Relaxed structures from a DFT study of interstitial H near the interface of amorphous Al2O3 on amorphous InGa3Zn2O8

They can include metastable forms and reference structures, such as a clean host or a free molecule. Learned potentials proposed many of the starting structures, and made any amorphous part.

A periodic cell (Al104Ga60HIn20O316Zn40, charge +1), relaxed in HSE06:
541
Lattice="11 11 0 -11 11 0 0 0 25.3497" pbc="T T T"
Ga -2.635 3.932 0.223
O -3.146 9.353 0.226
O 7.855 9.357 0.222
Ga -2.644 14.909 0.22
O 0.267 9.895 0.276
O 0.264 20.892 0.278
In 2.526 3.893 0.398
In 2.534 14.893 0.384
O -5.389 7.194 0.737
O 5.625 7.188 0.734
Zn -3.482 11.293 0.693
Zn 7.507 11.295 0.692
Zn -7.418 11.675 0.665
Zn 3.578 11.689 0.665
Ga -1.428 9.074 0.925
Ga -5.458 16.235 0.941
Ga 5.535 16.238 0.947
Ga -1.431 20.081 0.922
Ga 3.42 7.323 0.976
Ga 3.414 18.325 0.993
O 3.684 5.46 1.12
O 3.676 16.461 1.118
O -2.066 5.484 1.156
In -0.037 6.182 1.231
O 1.499 7.709 1.172
O -5.213 14.179 1.197
O 5.776 14.18 1.196
O -2.084 16.466 1.171
In -0.06 17.179 1.204
O 1.489 18.703 1.189
O -2.024 2.853 1.6
O -2.009 13.841 1.598
Zn -0.057 13.88 1.65
O 0.334 0.987 1.732
Zn -0.074 2.878 1.653
O 3.269 10.137 1.747
O 0.335 11.99 1.732
O -8.043 13.3 1.666
O 2.948 13.312 1.674
O -7.732 10.129 1.758
Zn -9.574 9.697 1.886
Zn 1.432 9.685 1.881
O -2.032 10.527 2.146
O 8.97 10.527 2.149
O -4.721 11.348 2.198
O 6.279 11.353 2.204
O 0.727 4.482 2.348
O -1.133 7.791 2.331
O -1.136 18.782 2.32
O 0.693 15.505 2.364
Ga -4.955 13.092 2.613
Ga 6.041 13.099 2.614
O 3.915 7.823 2.737
O -5.028 5.508 2.788
Zn -2.706 6.413 2.778
O -7.1 7.811 2.761
O -5.019 16.5 2.786
Zn -2.714 17.405 2.788
O -3.767 7.992 3.131
O 7.242 7.997 3.12
Ga -0.719 11.375 3.119
Ga 10.274 11.391 3.127
Zn -2.32 3.68 3.273
Ga -5.409 7.287 3.303
Ga 5.599 7.286 3.278
Zn -2.315 14.678 3.258
Ga -8.199 13.01 3.446
Ga -7.173 9.883 3.47
Ga 3.842 9.892 3.453
In -3.726 10 3.476
In 7.283 10.005 3.483
Ga 2.818 13.021 3.457
O 0.366 9.836 3.588
O 0.359 20.844 3.596
O -6.362 13.517 3.847
O 0.947 6.73 3.903
O -3.719 13.456 3.938
O 4.644 13.544 3.858
O 7.27 13.456 3.945
Zn -6.25 15.559 3.886
Zn 4.764 15.578 3.915
Ga -0.318 19.101 3.946
Ga -0.293 8.077 3.962
O 0.916 17.74 4.025
Ga 1.253 4.822 4.082
O 2.861 11.365 4.147
Ga 1.246 15.814 4.085
O -8.16 11.36 4.153
O -0.998 1.839 4.283
O -2.309 5.237 4.314
Zn 2.805 7.137 4.284
O -1.004 12.806 4.295
O -2.322 16.22 4.34
Zn 2.801 18.135 4.327
O -5.6 9.757 4.396
O 5.409 9.768 4.389
O 1.753 2.958 4.574
O 1.735 13.946 4.58
O 3.097 5.206 4.668
O 3.079 16.193 4.669
O -8.064 8.927 5.032
O 2.944 8.921 5.009
O -2.407 10.668 4.967
O 8.622 10.683 4.958
O -5.911 7.21 5.137
O 5.11 7.224 5.112
Zn -9.428 10.337 5.133
Zn 1.586 10.336 5.109
Ga -2.71 12.517 5.208
Ga 8.302 12.528 5.206
O -0.949 8.026 5.649
Ga -5.574 13.413 5.559
Ga 5.483 13.453 5.558
O -5.159 15.221 5.62
O 5.903 15.26 5.627
O -1.036 19.019 5.613
O 0.535 4.695 5.837
Zn -0.252 13.841 5.832
O 0.494 15.668 5.835
Zn -0.293 2.904 5.873
Ga 4.598 8.848 5.947
Ga -6.406 8.844 5.971
O -4.364 12.166 6.128
O 6.645 12.154 6.116
In -3.189 4.972 6.216
In -3.248 15.856 6.182
Zn 4.808 5.878 6.385
Zn 4.815 16.86 6.426
Zn -0.138 17.396 6.402
O -2.241 2.846 6.508
In 2.444 3.857 6.517
O -2.25 13.886 6.5
In 2.446 14.859 6.522
Zn -0.243 6.334 6.601
In -1.882 9.569 6.707
In 9.169 9.639 6.723
O 0.596 10.3 6.71
O -6.985 13.412 6.749
O 4.049 13.435 6.735
O 0.544 21.272 6.721
O -6.458 10.43 6.998
O 4.552 10.423 6.99
O -3.893 9.17 7.254
O 7.148 9.185 7.27
Ga -4.69 10.806 7.381
Ga 6.317 10.808 7.372
O 0.969 13.467 7.45
O 1.362 18.057 7.447
O 0.965 2.462 7.463
O -1.808 5.719 7.471
O 1.327 7.063 7.516
O -1.821 16.83 7.454
O -4.631 17.027 7.579
H -2.258 17.681 7.574
O 3.666 5.085 7.728
O -4.685 6.011 7.66
O 3.629 16.08 7.736
O -6.775 8.04 7.792
O 4.238 8.033 7.767
Ga 0.862 8.761 7.794
Zn -9.524 11.58 7.807
Zn 1.524 11.6 7.771
Ga 0.859 19.726 7.812
O -2.117 11.268 8.076
O 8.925 11.27 8.143
Ga 4.459 12.916 8.443
O -0.901 19.707 8.431
O -0.879 8.88 8.498
Ga -6.556 12.903 8.456
In -2.949 13.19 8.5
In 8.06 13.222 8.501
Zn 2.893 6.702 8.697
Ga -7.132 9.771 8.679
Ga 3.876 9.773 8.666
O -4.87 12.153 8.705
O 6.142 12.155 8.696
Zn 2.893 17.685 8.708
In -4.808 7.815 8.793
In 6.176 7.823 8.784
O -8.969 9.53 8.917
O 2.058 9.506 8.927
O -7.841 11.717 8.897
O 3.172 11.723 8.88
Ga -5.558 15.83 8.886
O -3.857 15.007 8.95
Ga 5.468 15.825 8.956
O -3.857 3.993 9.067
Ga 0.389 2.756 9.233
Ga 0.384 13.737 9.223
Zn -2.197 5.15 9.254
Zn -2.234 16.09 9.393
O -1.338 14.237 9.52
O -1.331 3.228 9.552
O -5.508 9.687 9.637
O 5.49 9.689 9.637
O -6.486 14.296 9.643
O 0.28 0.891 9.741
O 0.271 11.876 9.703
O 4.503 14.29 9.65
Ga -1.383 10.929 9.782
O 1.633 3.961 9.856
O 4.912 6.29 9.928
Ga -1.475 7.91 9.941
Ga 9.601 11.004 9.872
O 1.62 14.942 9.857
O -3.173 18.207 9.899
O -6.123 6.288 9.971
O -3.183 7.268 9.963
Ga -1.476 18.905 9.969
O -0.849 6.253 10.346
O -0.878 17.223 10.346
Zn -9.044 11.06 10.392
Zn 1.952 11.05 10.367
Zn -4.697 11.235 10.574
Zn 6.29 11.257 10.571
O -2.759 12.023 10.55
O 8.212 12.051 10.601
O 2.132 17.908 10.638
O 2.248 6.887 10.698
Ga 3.11 3.342 10.832
Ga 3.101 14.334 10.836
O -1.211 9.481 11.003
O -1.206 20.484 10.986
In 0.781 5.405 11.223
In 0.766 16.386 11.216
O -7.992 9.79 11.341
O 3.007 9.805 11.347
O 2.456 12.739 11.517
O -8.53 12.752 11.526
In -1.825 2.638 11.702
Ga 4.365 6.396 11.716
In -1.82 13.577 11.704
Zn -3.174 6.325 11.763
Zn -3.231 17.322 11.766
Ga 4.433 17.365 11.769
Ga 2.217 8.306 11.943
Ga 2.209 19.28 11.906
O 3.579 4.665 12.036
O 3.569 15.658 12.045
O 0.004 3.567 12.079
O -5.662 12.019 12.072
O 5.332 12.037 12.074
O -0.015 14.547 12.072
O -2.81 15.46 12.104
O -2.799 4.475 12.152
O -4.931 6.935 12.411
O 6.025 6.973 12.36
Zn -7.297 11.137 12.552
Zn 3.705 11.148 12.553
O -0.692 1.071 12.809
Ga 1.089 1.539 12.802
O -0.684 12.05 12.826
Ga 1.094 12.52 12.808
Ga -1.142 9.109 12.862
O -2.531 18.875 12.919
Ga -1.144 20.103 12.858
O 3.496 7.479 13.02
O -2.502 7.856 12.968
O 0.633 8.327 12.997
O 3.493 18.46 12.993
O 0.625 19.319 12.979
O 0.699 5.656 13.315
O 0.682 16.643 13.303
Ga -4.794 12.861 13.417
Ga 6.21 12.866 13.422
Ga 6.709 8.267 13.527
O 1.996 11.046 13.524
O -9.014 11.053 13.513
Ga -4.258 8.251 13.555
O -2.949 13.106 13.6
O 8.052 13.118 13.624
O -4.982 14.671 13.677
O 6.011 14.674 13.69
Al -3.159 4.102 13.843
Zn 4.147 4.159 13.775
O -4.429 10.043 13.794
O 6.56 10.056 13.789
Al -3.156 15.1 13.812
Al 0.163 15.06 13.848
Zn 4.137 15.141 13.784
Al 0.169 4.074 13.856
O 1.381 2.795 14.047
O 1.385 13.79 14.04
Al 0.736 7.074 14.297
Al 0.726 18.066 14.278
O 9.725 10.031 14.435
O -1.272 10.025 14.451
O -1.451 4.041 14.599
Ga -1.535 11.941 14.588
Ga 9.46 11.955 14.577
O -1.459 15.024 14.582
O -3.486 5.616 14.804
Al -7.24 7.506 14.837
O -3.481 16.624 14.769
Al 3.767 7.51 14.851
O 4.228 5.715 15.031
O 4.222 16.713 15.027
O -5.208 7.619 15.106
O 5.797 7.621 15.094
O -7.589 9.311 15.095
O 3.417 9.314 15.111
O -5.461 12.369 15.122
O 5.538 12.372 15.128
Al -8.953 10.481 15.153
Al 2.053 10.479 15.165
O 2.118 6.823 15.302
O -0.645 7.291 15.333
Al -4.504 10.848 15.33
Al 6.495 10.853 15.33
O 2.11 17.82 15.282
O -0.656 18.295 15.308
O 3.334 3.443 15.512
O 3.327 14.442 15.52
Al -5.104 5.8 15.638
Al -5.093 16.798 15.622
Al -2.204 6.501 15.739
Al -2.213 17.506 15.732
Al 1.516 2.521 15.821
Al 1.517 13.522 15.819
O -0.428 1.918 15.872
O 0.86 4.303 15.874
Al 2.564 5.138 15.866
O -2.912 11.389 15.911
O 8.091 11.386 15.909
O -0.425 12.917 15.873
O 0.85 15.302 15.861
Al 2.555 16.141 15.862
Al -1.013 20.006 15.941
Al -1.009 9 15.956
O 0.721 9.66 16.042
O -8.662 11.965 16.048
O 0.715 20.662 16.034
O -2.693 8.224 16.101
O 2.339 11.967 16.054
O -2.692 19.231 16.093
Al -6.165 13.71 16.171
Al 4.832 13.711 16.177
Al -1.132 3.577 16.382
Al -1.131 14.576 16.374
O -5.22 9.806 16.531
O 5.784 9.808 16.53
O -5.123 15.135 16.475
O 5.865 15.137 16.491
Al -4.361 8.221 16.748
Al 6.64 8.223 16.739
Al -6.885 9.36 16.742
Al 4.12 9.363 16.755
O -1.945 5.194 16.939
O -1.944 16.192 16.921
O -2.829 2.886 16.961
O -6.901 7.646 17.009
O 4.111 7.648 17.014
O -2.825 13.882 16.96
O -4.25 6.383 17.183
O -4.237 17.382 17.164
Al -3.612 4.434 17.366
Al -3.607 15.429 17.359
Al -2.943 12.222 17.478
Al 8.058 12.223 17.475
O 2.657 5.305 17.611
O -8.042 10.206 17.639
O 2.96 10.209 17.647
O 2.648 16.309 17.606
O -6.596 12.957 17.664
O 4.401 12.956 17.669
O 1.64 2.58 17.767
Al 1.212 9.634 17.774
O 1.638 13.584 17.767
Al 1.208 20.634 17.768
Al -8.223 12.037 17.911
Al 2.775 12.04 17.916
Al 2.939 6.978 18.146
O -0.72 9.132 18.103
Al 2.936 17.98 18.148
O -0.719 20.133 18.102
O -0.575 3.488 18.194
O 1.487 7.97 18.238
O -0.577 14.49 18.19
O 1.484 18.97 18.235
Al 1.281 4.346 18.344
O -4.367 11.627 18.335
O 6.634 11.628 18.332
Al 1.28 15.347 18.349
Al 0.026 1.819 18.529
O -4.068 8.543 18.475
O 6.931 8.539 18.468
O -1.537 11.832 18.476
O 9.464 11.833 18.475
Al 0.024 12.82 18.527
O 0.218 5.745 18.599
O -10.006 11.226 18.578
O 0.993 11.228 18.578
O 0.217 16.746 18.599
Al -3.657 6.841 18.939
Al -3.656 17.839 18.93
Al -1.44 5.077 18.953
Al -0.156 7.451 18.958
Al -1.44 16.075 18.951
Al -0.157 18.453 18.956
O -3.397 4.795 19.087
O -1.911 6.88 19.082
O -3.395 15.795 19.078
O -1.911 17.878 19.075
Al -5.766 12.564 19.211
Al 5.234 12.564 19.213
Al -1.445 10.266 19.338
Al 9.557 10.267 19.336
Al -4.529 10.071 19.392
Al 6.473 10.07 19.385
O -6.188 9.367 19.645
O 4.813 9.367 19.638
O -7.504 11.945 19.662
O 3.494 11.947 19.668
O 3.554 6.802 19.77
O 3.553 17.803 19.771
O 1.978 4.254 20.07
O -4.945 6.449 20.1
O 6.054 6.447 20.088
O -4.945 13.923 20.132
O 6.056 13.92 20.136
O 1.978 15.255 20.071
O 0.574 1.91 20.242
O -2.938 10.095 20.22
O 8.062 10.091 20.215
O 0.572 12.911 20.24
Al -9.919 11.162 20.471
Al 1.081 11.164 20.47
Al -4.764 15.709 20.525
Al 6.238 15.708 20.527
Al -6.002 7.844 20.631
Al 4.998 7.843 20.622
O -8.804 9.754 20.594
O 2.196 9.754 20.592
O -5.189 11.475 20.624
O 5.812 11.471 20.622
O -1.127 4.712 20.676
O 0.275 7.512 20.677
Al -7.129 10.483 20.669
Al 3.873 10.481 20.668
O -1.128 15.712 20.674
O 0.274 18.511 20.677
Al 3.032 5.504 20.819
O -0.463 10.336 20.765
Al 3.033 16.505 20.821
O -0.464 21.336 20.765
Al 1.397 3.043 21.244
Al 1.398 14.041 21.243
O 4.457 4.609 21.397
O 4.458 15.608 21.396
Al 0.13 5.84 21.528
Al 1.817 8.159 21.527
Al -4.337 12.83 21.479
Al 6.666 12.824 21.48
Al 0.13 16.838 21.524
Al 1.816 19.158 21.53
O -4.663 8.612 21.597
O 6.339 8.605 21.591
O 1.886 6.259 21.919
O -7.322 8.195 21.883
O 3.682 8.2 21.875
Al -3.298 9.582 21.882
Al 7.7 9.582 21.877
O 1.884 17.257 21.921
O -3.729 4.883 22.037
O -2.663 13.353 21.978
O 8.34 13.352 21.979
O -3.728 15.885 22.031
Al -2.04 4.226 22.147
Al -2.04 15.225 22.145
O -9.907 11.411 22.267
O 1.093 11.413 22.266
O -8.23 13.451 22.253
O 2.771 13.451 22.252
O 0.498 3.988 22.393
O 0.497 14.984 22.39
O -6.998 10.937 22.477
O 4.004 10.936 22.477
Al -0.284 10.183 22.58
Al -0.285 21.183 22.581
O -1.813 9.063 22.71
Al -6.782 14.387 22.655
Al 4.223 14.383 22.651
O -1.815 20.063 22.706
O -1.132 6.042 22.764
O 7.196 11.102 22.845
O 5.709 13.448 22.844
O -5.293 13.452 22.844
O -1.131 17.039 22.761
O -3.804 11.101 22.85
O 0.903 8.836 23.033
Al -8.435 11.823 23.036
Al 2.566 11.822 23.034
O 0.9 19.834 23.037
Al -4.351 5.771 23.445
Al -4.349 16.77 23.441
O -5.918 6.406 23.456
O 5.086 6.409 23.452
Al -1.678 7.481 23.54
Al -6.719 7.92 23.487
Al 4.288 7.924 23.476
Al -5.536 10.808 23.511
Al 5.465 10.812 23.512
Al -2.478 12.359 23.459
Al 8.523 12.36 23.461
Al -1.676 18.481 23.531
O -1.68 3.783 23.945
O -0.974 11.479 23.867
O 10.026 11.476 23.868
O -1.68 14.782 23.944
O -3.347 7.116 24.031
O -3.342 18.113 24.028
Al 0.085 3.969 24.064
O -5.548 9.15 24.142
O 5.459 9.151 24.137
Al 0.084 14.962 24.06
O -6.894 14.479 24.415
O 4.111 14.478 24.41
O 2.957 8.028 24.633
O 2.95 19.027 24.646
O -8.855 11.547 24.688
O 2.147 11.552 24.687
O -4.308 4.589 24.833
Al 1.12 8.393 24.773
Al -5.239 13.588 24.764
Al 5.767 13.588 24.765
O -4.309 15.584 24.826
Al 1.118 19.394 24.779
O -5.825 11.857 24.901
O 5.174 11.858 24.904
O -3.417 12.909 24.867
O 7.581 12.905 24.866
O 0.966 5.147 25.014
O -0.666 7.705 24.984
Al 6.645 8.187 25.05
O 0.963 16.142 25.012
O -0.669 18.702 24.981
O 0.558 2.593 25.065
Al -4.36 8.188 25.055
O 0.562 13.592 25.064
Al 0.434 0.751 25.212
Al 0.435 11.749 25.212
